Relaxed crystal structures

Hf4GaC2 (Cmcm), relaxed in r2SCAN+rVV10:
{"group": "Cmcm", "cell": {"a": 3.363, "b": 11.151, "c": 11.642}, "sites": [["Hf", "4a", 0, 0, 0], ["Hf", "4c", 0, 0.4226, 0.25], ["Hf", "8f", 0, 0.2618, 0.6076], ["Ga", "4c", 0, 0.1098, 0.25], ["C", "8f", 0, 0.3643, 0.0598]]}

Hf5Ga3 (P63/mcm), relaxed in r2SCAN+rVV10:
{"group": "P6_3/mcm", "cell": {"a": 7.936, "c": 5.659}, "sites": [["Hf", "4d", "1/3", "2/3", 0], ["Hf", "6g", 0.2424, 0, 0.25], ["Ga", "6g", 0.6072, 0, 0.25]]}

Hf3C2 (Fddd), relaxed in r2SCAN+rVV10:
{"group": "Fddd", "origin": 2, "cell": {"a": 6.512, "b": 9.282, "c": 19.594}, "sites": [["Hf", "16e", 0.3663, 0.125, 0.125], ["Hf", "32h", 0.1193, 0.3663, 0.2055], ["C", "16g", 0.125, 0.125, 0.0421], ["C", "16g", 0.125, 0.125, 0.375]]}

Hf3C2 (C2/m), relaxed in r2SCAN+rVV10:
{"group": "C2/m", "cell": {"a": 5.67, "b": 9.802, "c": 5.661, "beta": 109.76}, "sites": [["Hf", "4i", 0.2374, 0, 0.245], ["Hf", "8j", 0.2524, 0.3391, 0.236], ["C", "2b", 0, 0.5, 0], ["C", "4g", 0, 0.1663, 0], ["C", "2c", 0, 0, 0.5]]}

Hf3CuGa3 (C2/m), relaxed in r2SCAN+rVV10:
{"group": "C2/m", "cell": {"a": 9.95, "b": 3.95, "c": 12.988, "beta": 109.34}, "sites": [["Hf", "4i", 0.0228, 0, 0.3757], ["Hf", "4i", 0.1066, 0, 0.9209], ["Hf", "4i", 0.2405, 0, 0.2243], ["Cu", "4i", 0.2629, 0, 0.6088], ["Ga", "4i", 0.3657, 0, 0.4552], ["Ga", "4i", 0.3837, 0, 0.926], ["Ga", "4i", 0.4754, 0, 0.7692]]}

Hf2CuGa3 (Cm), relaxed in r2SCAN+rVV10:
{"group": "Cm", "cell": {"a": 9.808, "b": 4.064, "c": 6.451, "beta": 130.93}, "sites": [["Hf", "2a", 0, 0, 0], ["Hf", "2a", 0.0955, 0, 0.5999], ["Cu", "2a", 0.3807, 0, 0.1938], ["Ga", "2a", 0.387, 0, 0.5962], ["Ga", "2a", 0.6943, 0, 0.4134], ["Ga", "2a", 0.719, 0, 0.0138]]}

Hf3ZrC2 (R-3m), relaxed in r2SCAN+rVV10:
{"group": "R-3m", "cell": {"a": 6.575, "c": 15.776}, "sites": [["Hf", "18h", 0.1655, 0.8345, 0.5887], ["Zr", "6c", 0, 0, 0.251], ["C", "3a", 0, 0, 0], ["C", "9e", 0.5, 0, 0]]}

Hf3ZrC2 (R-3m), relaxed in r2SCAN+rVV10:
{"group": "R-3m", "cell": {"a": 6.56, "c": 15.997}, "sites": [["Hf", "18h", 0.1749, 0.8251, 0.5806], ["Zr", "6c", 0, 0, 0.2469], ["C", "3a", 0, 0, 0], ["C", "9d", 0.5, 0, 0.5]]}
